Relaxed point defects in AgBO2 (Cc)

Each is one defect in a periodic cell, named by the atoms that it adds and removes. Nearby atoms may have rearranged, and its site needn't be the most stable one. Unless it was free, the lattice is the bulk crystal's, which may come from another functional.

Ni in place of one B atom (Ag18B17NiO36, atomic moments summing to 2.9 μB), relaxed in r2SCAN:
72
Lattice="7.173 -6.1548 -4.27 7.173 6.1548 -4.27 4.8355 -6.1548 8.76" pbc="T T T"
B 10.218 0.654 -5.915
O 10.521 1.863 -5.389
O 9.813 -0.411 -5.14
O 13.621 -0.815 -4.97
Ag 11.514 -3.143 -4.253
Ag 7.15 -3.37 -4.188
Ag 9.241 3.082 -4.232
Ag 15.748 -3.211 -4.15
B 7.495 5.587 -3.968
B 9.864 -0.583 -3.762
B 13.994 -0.8 -3.67
O 6.739 -5.759 -3.398
O 5.997 -1.837 -3.272
O 10.3 -1.759 -3.264
O 8.002 4.495 -3.319
O 11.536 -5.734 -2.955
O 14.598 -1.87 -3.047
O 5.308 0.445 -3.026
O 9.468 0.458 -2.947
Ag 4.692 -3.001 -2.093
Ag 9.025 -2.932 -2.111
Ag 13.251 -3.089 -2.021
Ag 6.772 3.326 -2.046
B 11.58 -5.595 -1.573
Ni 6.708 -5.36 -1.596
B 5.256 0.623 -1.648
B 9.518 0.619 -1.568
B 15.982 -5.531 -1.477
O 5.639 1.797 -1.109
O 9.893 1.812 -1.057
O 11.999 -4.428 -1.04
O 16.326 -4.327 -0.972
O 7.925 -4.19 -0.948
O 4.814 -0.429 -0.868
O 11.218 -6.664 -0.779
O 9.187 -0.451 -0.76
O 13.438 -0.479 -0.788
Ag 6.541 -3.016 0.004
Ag 10.678 -3.262 0.113
Ag 15 -3.171 0.16
B 4.79 -0.608 0.508
B 11.277 -6.808 0.604
B 9.201 -0.614 0.621
B 15.566 -6.751 0.699
O 5.203 -1.791 1.018
O 11.711 -7.975 1.126
O 9.582 -1.798 1.147
O 13.782 -1.797 1.141
O 15.902 -7.947 1.227
O 6.621 -5.774 1.324
O 10.897 -5.744 1.396
O 8.824 0.45 1.412
O 15.148 -5.683 1.47
Ag 3.91 -2.969 2.182
Ag 8.248 -3.004 2.233
Ag 10.375 -9.112 2.292
Ag 14.558 -9.111 2.347
Ag 12.409 -2.933 2.279
B 6.645 -5.574 2.679
B 10.887 -5.559 2.775
O 7.02 -4.377 3.195
O 13.383 -10.541 3.311
O 11.204 -4.344 3.27
O 12.583 -0.485 3.409
O 10.549 -6.629 3.578
O 8.433 -0.436 3.588
Ag 5.708 -3.221 4.365
Ag 9.921 -3.194 4.488
B 6.273 -6.766 4.854
B 10.511 -6.794 4.96
O 5.943 -5.659 5.605
B 5.856 -5.547 6.987

Cr in place of one B atom (Ag18B17CrO36, charge +3, atomic moments summing to 1.7 μB), loosely relaxed in r2SCAN:
72
Lattice="7.173 -6.1548 -4.27 7.173 6.1548 -4.27 4.8355 -6.1548 8.76" pbc="T T T"
O 13.939 0.139 -7.617
B 10.303 0.61 -5.972
O 10.698 1.801 -5.437
O 9.87 -0.424 -5.178
O 13.466 -0.552 -4.932
Ag 11.448 -3.152 -4.252
Ag 9.347 2.924 -4.251
Ag 15.632 -3.198 -4.189
B 7.644 5.397 -3.952
B 9.9 -0.564 -3.798
B 13.939 -0.682 -3.621
O 10.302 -1.743 -3.266
O 8.054 4.288 -3.304
O 14.424 -1.855 -3.162
O 6.064 -1.814 -3.235
O 5.296 0.442 -2.977
O 9.506 0.496 -3.006
O 11.574 -5.677 -2.914
Ag 4.706 -2.978 -2.167
Ag 6.784 3.158 -2.102
Ag 13.158 -3.027 -2.002
Ag 8.926 -2.764 -2.048
Cr 6.637 -5.369 -1.742
B 5.237 0.609 -1.601
B 9.468 0.649 -1.627
B 11.583 -5.549 -1.531
B 15.911 -5.548 -1.55
O 7.671 -4.196 -1.163
O 5.581 1.816 -1.082
O 9.788 1.851 -1.089
O 11.966 -4.364 -0.988
O 16.242 -4.34 -1.031
O 4.847 -0.447 -0.806
O 9.099 -0.432 -0.848
O 11.215 -6.619 -0.747
Ag 10.668 -3.198 0.134
Ag 14.942 -3.203 0.116
Ag 6.413 -3.06 0.102
B 9.093 -0.6 0.535
B 11.236 -6.784 0.63
B 15.541 -6.789 0.618
B 4.798 -0.582 0.575
O 9.424 -1.816 1.036
O 11.595 -7.998 1.13
O 15.848 -8.008 1.136
O 5.165 -1.773 1.12
O 13.78 -1.856 1.161
O 8.746 0.46 1.339
O 6.7 -5.682 1.4
O 10.897 -5.723 1.437
O 15.202 -5.714 1.415
Ag 10.272 -9.141 2.245
Ag 3.848 -2.926 2.247
Ag 14.541 -9.113 2.328
Ag 12.467 -3.02 2.274
Ag 8.172 -2.933 2.267
B 10.91 -5.56 2.813
B 6.713 -5.517 2.776
O 7.012 -4.297 3.292
O 11.264 -4.348 3.323
O 13.378 -10.498 3.365
O 6.41 -6.615 3.545
O 8.4 -0.47 3.512
O 10.568 -6.623 3.62
Ag 12.069 -9.3 4.434
Ag 5.653 -3.172 4.395
Ag 9.895 -3.219 4.419
B 6.354 -6.778 4.916
B 10.53 -6.767 4.996
O 6.059 -5.675 5.688
B 5.967 -5.55 7.057
O 5.671 -6.683 7.782

Cr in place of one B atom (Ag18B17CrO36, charge +1, atomic moments summing to 1.6 μB), relaxed in r2SCAN:
72
Lattice="7.173 -6.1548 -4.27 7.173 6.1548 -4.27 4.8355 -6.1548 8.76" pbc="T T T"
O 13.911 0.265 -7.662
B 10.248 0.626 -5.949
O 10.629 1.809 -5.404
O 9.817 -0.425 -5.169
O 13.642 -0.722 -4.961
Ag 7.215 -3.201 -4.289
Ag 15.695 -3.22 -4.156
Ag 11.492 -3.147 -4.236
Ag 9.294 2.978 -4.221
B 7.578 5.482 -3.953
B 9.858 -0.573 -3.786
B 13.997 -0.753 -3.631
O 6.025 -1.815 -3.256
O 10.313 -1.729 -3.256
O 8.029 4.39 -3.291
O 14.546 -1.862 -3.068
O 5.252 0.438 -2.996
O 9.433 0.477 -2.997
O 11.516 -5.701 -2.928
Ag 4.691 -2.978 -2.124
Ag 9.008 -2.899 -2.108
Ag 6.769 3.219 -2.081
Ag 13.206 -3.056 -2.001
Cr 6.591 -5.365 -1.682
B 5.221 0.61 -1.617
B 9.452 0.635 -1.616
B 11.553 -5.568 -1.545
B 15.907 -5.543 -1.531
O 7.745 -4.2 -1.102
O 5.611 1.788 -1.084
O 9.828 1.821 -1.091
O 11.974 -4.401 -1.006
O 16.294 -4.356 -1.018
O 11.175 -6.634 -0.759
O 4.794 -0.441 -0.829
O 9.083 -0.436 -0.824
Ag 6.482 -2.991 0.031
Ag 10.688 -3.2 0.121
Ag 15 -3.193 0.136
B 11.238 -6.787 0.623
B 15.526 -6.766 0.645
B 4.778 -0.588 0.554
B 9.101 -0.601 0.557
O 11.66 -7.965 1.136
O 5.205 -1.755 1.094
O 9.496 -1.785 1.077
O 15.882 -7.959 1.169
O 13.821 -1.82 1.161
O 6.637 -5.735 1.359
O 10.876 -5.723 1.421
O 15.146 -5.695 1.434
O 8.712 0.451 1.357
Ag 8.21 -2.956 2.241
Ag 3.886 -2.944 2.225
Ag 10.329 -9.137 2.251
Ag 14.569 -9.101 2.35
Ag 12.473 -2.983 2.279
B 6.673 -5.543 2.726
B 10.893 -5.548 2.798
O 7.012 -4.333 3.23
O 11.26 -4.346 3.303
O 13.394 -10.516 3.36
O 6.347 -6.619 3.524
O 8.357 -0.449 3.535
O 10.532 -6.609 3.602
Ag 5.686 -3.189 4.39
Ag 9.923 -3.194 4.449
B 6.346 -6.767 4.896
B 10.495 -6.774 4.978
O 6.041 -5.663 5.663
B 5.942 -5.547 7.04
O 5.582 -6.668 7.745

Cr in place of one B atom (Ag18B17CrO36, charge -1, atomic moments summing to 1.8 μB), loosely relaxed in r2SCAN:
72
Lattice="7.173 -6.1548 -4.27 7.173 6.1548 -4.27 4.8355 -6.1548 8.76" pbc="T T T"
B 10.335 0.704 -5.902
O 10.629 1.92 -5.421
O 9.929 -0.386 -5.142
O 14.048 -0.515 -4.969
Ag 9.24 3.083 -4.372
Ag 15.722 -3.222 -4.131
Ag 11.203 -3.398 -4.006
B 7.452 5.517 -4.008
B 9.752 -0.644 -3.786
O 7.883 4.379 -3.422
O 6.799 -5.8 -3.302
O 9.795 -1.902 -3.32
O 5.231 0.425 -3.07
O 14.567 -1.828 -3.05
O 9.498 0.456 -2.97
Ag 13.194 -2.968 -1.953
Ag 8.097 -2.444 -1.916
Ag 6.639 3.433 -1.887
Ag 5.346 -3.156 -1.797
Cr 7.499 -5.266 -1.694
O 9.128 -5.14 -1.711
B 5.246 0.59 -1.675
B 11.714 -5.543 -1.618
B 9.495 0.642 -1.6
B 16.033 -5.529 -1.461
O 5.422 1.822 -1.165
O 11.87 -4.312 -1.107
O 9.865 1.836 -1.092
O 16.34 -4.332 -0.95
O 5.087 -0.537 -0.881
O 11.468 -6.645 -0.808
O 9.115 -0.413 -0.779
Ag 9.84 -3.673 -0.09
Ag 6.88 -3.489 0.271
Ag 14.991 -3.192 0.302
B 5.054 -0.709 0.511
B 11.285 -6.748 0.557
B 9.242 -0.597 0.611
B 7.045 -6.809 0.651
B 15.639 -6.757 0.733
O 5.377 -1.908 1.028
O 9.723 -1.757 1.083
O 13.639 -1.753 1.107
O 11.67 -7.876 1.189
O 15.911 -7.954 1.281
O 10.714 -5.698 1.263
O 4.685 0.386 1.279
O 6.878 -5.639 1.403
O 8.857 0.453 1.423
O 15.266 -5.657 1.474
Ag 3.949 -2.989 2.126
Ag 12.25 -2.96 2.108
Ag 10.243 -8.99 2.282
Ag 8.405 -2.787 2.43
Ag 14.489 -9.021 2.455
B 10.629 -5.486 2.648
B 6.777 -5.446 2.776
O 11.073 -4.331 3.16
O 13.189 -10.459 3.306
O 7.112 -4.248 3.294
O 10.055 -6.471 3.417
O 12.476 -0.442 3.389
O 6.297 -6.513 3.486
O 8.528 -0.463 3.607
Ag 5.696 -3.131 4.429
Ag 11.651 -9.588 4.623
Ag 9.931 -3.323 4.668
B 10.049 -6.792 4.786
B 6.195 -6.708 4.859
O 9.997 -8.085 5.093
O 5.835 -5.597 5.599
B 5.721 -5.473 6.981

Cr in place of one B atom (Ag18B17CrO36, atomic moments summing to 0.9 μB), loosely relaxed in r2SCAN:
72
Lattice="7.173 -6.1548 -4.27 7.173 6.1548 -4.27 4.8355 -6.1548 8.76" pbc="T T T"
B 10.179 0.635 -5.934
O 10.515 1.827 -5.401
O 9.795 -0.454 -5.17
O 13.863 -0.339 -4.941
Ag 15.661 -3.175 -4.203
Ag 9.183 2.986 -4.188
Ag 11.262 -3.292 -4.079
B 7.564 5.563 -3.943
B 9.71 -0.652 -3.791
O 6.949 -5.661 -3.314
O 9.924 -1.864 -3.256
O 5.953 -1.751 -3.308
O 7.907 4.442 -3.278
O 14.486 -1.783 -3.137
O 5.206 0.498 -2.993
O 9.375 0.46 -3.021
O 11.774 -5.815 -2.917
Ag 4.611 -2.921 -2.109
Ag 6.636 3.27 -2.068
Ag 13.186 -3.009 -2.029
Ag 8.377 -2.658 -1.771
Cr 7.549 -5.375 -1.688
B 9.37 0.652 -1.651
B 5.218 0.625 -1.601
B 11.703 -5.616 -1.545
B 15.811 -5.529 -1.533
O 9.094 -5.072 -1.513
O 9.795 1.821 -1.131
O 11.996 -4.399 -1.034
O 16.227 -4.364 -1.008
O 5.502 1.825 -1.05
O 4.937 -0.496 -0.842
O 8.922 -0.384 -0.843
O 11.401 -6.694 -0.735
Ag 6.444 -3.478 -0.112
Ag 10.596 -3.209 0.03
Ag 14.925 -3.215 0.182
B 4.958 -0.715 0.537
B 9.002 -0.559 0.541
B 11.277 -6.802 0.64
B 15.448 -6.737 0.648
B 6.909 -6.747 0.677
O 5.323 -1.932 1
O 9.453 -1.729 1.028
O 11.632 -7.969 1.223
O 15.867 -7.904 1.168
O 13.778 -1.79 1.204
O 10.815 -5.729 1.376
O 15.04 -5.679 1.438
O 8.604 0.481 1.35
O 6.706 -5.623 1.456
Ag 3.954 -3.024 2.169
Ag 12.394 -2.985 2.241
Ag 8.117 -2.889 2.179
Ag 10.25 -9.124 2.283
Ag 14.549 -9.044 2.387
B 6.72 -5.481 2.834
B 10.778 -5.529 2.754
O 11.168 -4.34 3.256
O 13.369 -10.509 3.37
O 7.08 -4.296 3.357
O 12.633 -0.482 3.466
O 8.24 -0.431 3.528
O 6.364 -6.59 3.56
O 10.344 -6.554 3.568
Ag 5.674 -3.167 4.448
Ag 9.836 -3.181 4.413
Ag 12.013 -9.31 4.475
B 6.307 -6.75 4.932
B 10.398 -6.718 4.951
O 5.962 -5.639 5.67
B 5.87 -5.514 7.044

Cr in place of one B atom (Ag18B17CrO36, charge -2, atomic moments summing to 1.1 μB), loosely relaxed in r2SCAN:
72
Lattice="7.173 -6.1548 -4.27 7.173 6.1548 -4.27 4.8355 -6.1548 8.76" pbc="T T T"
O 13.958 0.177 -7.688
B 10.458 0.725 -5.916
O 10.847 1.939 -5.501
O 10.083 -0.33 -5.101
Ag 9.423 3.092 -4.498
Ag 7.243 -3.557 -4.217
B 7.542 5.396 -4.075
Ag 11.342 -3.229 -4.026
Ag 15.751 -3.171 -4.048
B 9.932 -0.546 -3.734
O 8.035 4.285 -3.477
O 10.05 -1.772 -3.207
O 14.466 -1.791 -3.108
O 5.332 0.56 -2.892
O 9.62 0.564 -2.947
O 11.972 -5.776 -2.805
Ag 5.456 -3.102 -2.321
O 9.132 -5.012 -2.038
Ag 8.084 -2.245 -2.025
Cr 7.53 -5.189 -1.886
Ag 6.782 3.432 -1.936
Ag 13.101 -2.89 -1.849
B 9.557 0.733 -1.573
B 11.72 -5.551 -1.451
B 15.991 -5.517 -1.462
B 5.398 0.699 -1.505
O 13.101 -0.309 -0.979
O 5.608 1.929 -0.982
O 9.922 1.915 -1.031
O 11.837 -4.326 -0.923
O 16.315 -4.342 -0.915
O 7.085 -6.607 -0.794
O 9.113 -0.322 -0.788
O 11.394 -6.656 -0.656
O 5.322 -0.43 -0.71
Ag 9.691 -3.679 -0.183
Ag 6.789 -3.432 0.028
Ag 14.886 -3.216 0.379
B 13.013 -0.641 0.372
B 7.041 -6.757 0.562
B 9.2 -0.555 0.603
B 11.234 -6.817 0.71
B 15.639 -6.745 0.702
O 13.057 -1.928 0.697
B 5.216 -0.665 0.658
O 5.526 -1.891 1.134
O 9.642 -1.728 1.059
O 15.987 -7.928 1.25
O 11.698 -7.95 1.294
O 6.745 -5.604 1.295
O 8.811 0.496 1.419
O 10.604 -5.853 1.471
O 15.248 -5.666 1.459
Ag 12.09 -3.142 2.068
Ag 4.013 -2.953 2.143
Ag 14.686 -9.189 2.328
Ag 8.315 -2.877 2.305
Ag 10.338 -9.058 2.463
B 6.586 -5.438 2.661
B 10.578 -5.633 2.862
O 11.147 -4.508 3.329
O 7.037 -4.317 3.257
O 12.613 -0.593 3.32
O 8.463 -0.462 3.58
O 9.942 -6.548 3.67
Ag 5.688 -3.183 4.453
Ag 10 -3.237 4.575
B 9.678 -6.648 5.065
O 8.979 -7.658 5.543
O 5.722 -5.713 5.493
B 5.849 -5.653 6.871
O 6.347 -4.542 7.446

Cr in place of one B atom (Ag18B17CrO36, charge -3), loosely relaxed in r2SCAN:
72
Lattice="7.173 -6.1548 -4.27 7.173 6.1548 -4.27 4.8355 -6.1548 8.76" pbc="T T T"
B 10.538 0.72 -5.933
O 10.82 1.985 -5.629
O 10.414 -0.31 -5.013
Ag 9.614 3.162 -4.427
Ag 11.842 -2.972 -4.079
B 7.583 5.408 -4.083
Ag 15.773 -3.161 -4.047
B 10.366 -0.39 -3.619
O 6.91 -5.936 -3.372
O 8.313 4.462 -3.425
Ag 9.029 -2.926 -3.246
O 14.521 -1.732 -3.108
O 10.832 -1.47 -2.976
O 9.803 0.667 -2.928
O 11.909 -5.756 -2.755
O 5.462 0.65 -2.845
Ag 6.251 -3.073 -2.672
Ag 7.072 3.337 -2.141
Cr 7.626 -5.201 -1.871
Ag 13.301 -2.926 -1.703
B 15.445 -5.52 -1.599
O 9.111 -4.647 -1.599
B 5.587 0.773 -1.457
B 9.638 0.787 -1.543
B 11.703 -5.581 -1.384
O 15.251 -4.267 -1.2
O 10.022 1.936 -0.957
O 5.961 1.982 -0.975
O 9.071 -0.259 -0.861
O 11.966 -4.398 -0.828
O 7.102 -6.426 -0.679
O 11.284 -6.683 -0.641
O 5.391 -0.314 -0.649
Ag 6.541 -3.459 -0.065
Ag 10.503 -3.116 -0.028
B 13.134 -0.857 0.475
B 8.895 -0.538 0.497
B 15.53 -6.807 0.639
B 11.047 -6.903 0.719
B 7.104 -6.663 0.675
B 5.252 -0.596 0.704
Ag 15.496 -3.292 0.802
O 13.435 -2.093 0.862
O 9.289 -1.732 0.969
O 12.245 0.019 1.069
O 11.128 -8.148 1.193
O 15.873 -8.004 1.154
O 5.593 -1.821 1.16
O 8.266 0.4 1.282
O 10.725 -5.822 1.536
O 15.195 -5.751 1.47
O 6.864 -5.542 1.479
Ag 12.381 -3.258 2.192
Ag 4.185 -2.899 2.332
Ag 8.038 -2.788 2.348
B 11.741 0.09 2.376
O 10.779 0.943 2.682
Ag 9.758 -8.925 2.769
Ag 14.522 -8.806 2.812
B 10.692 -5.613 2.907
B 6.755 -5.428 2.865
O 12.388 -0.766 3.298
O 11.256 -4.502 3.416
O 6.907 -4.223 3.44
O 6.52 -6.585 3.55
O 8.279 -0.478 3.53
Ag 12.243 -9.93 3.603
O 10.061 -6.53 3.735
Ag 9.963 -3.207 4.485
Ag 5.546 -3.474 5.033
B 9.962 -6.621 5.143
O 9.552 -7.74 5.704
